Relaxed crystal structures

Cs3NiGeO5 (Cc), relaxed in r2SCAN+U:
{"group": "Cc", "cell": {"a": 12.905, "b": 13.571, "c": 5.106, "beta": 90.15}, "sites": [["Ni", "4a", 0, 0.0008, 0], ["O", "4a", 0.0943, 0.0299, 0.2401], ["O", "4a", 0.906, 0.0309, 0.2608], ["Cs", "4a", 0.0006, 0.2408, 0.2962], ["Cs", "4a", 0.2593, 0.112, 0.8649], ["Cs", "4a", 0.7411, 0.112, 0.8676], ["Ge", "4a", 0.0002, 0.4232, 0.8126], ["O", "4a", 0, 0.457, 0.467], ["O", "4a", 0.114, 0.3587, 0.8699], ["O", "4a", 0.8866, 0.3584, 0.869]]}

Cs3NiSiO5 (Cc), relaxed in r2SCAN+U:
{"group": "Cc", "cell": {"a": 12.793, "b": 13.605, "c": 4.979, "beta": 89.92}, "sites": [["Ni", "4a", 0, -0.0002, 0], ["O", "4a", 0.0951, 0.0364, 0.2378], ["O", "4a", 0.9049, 0.0368, 0.262], ["Cs", "4a", 0.0002, 0.2461, 0.2556], ["Cs", "4a", 0.2614, 0.1085, 0.8116], ["Cs", "4a", 0.7393, 0.1089, 0.8096], ["Si", "4a", 0.0003, 0.428, 0.7634], ["O", "4a", 0.0004, 0.4681, 0.444], ["O", "4a", 0.1065, 0.3665, 0.8111], ["O", "4a", 0.8941, 0.3667, 0.8119]]}
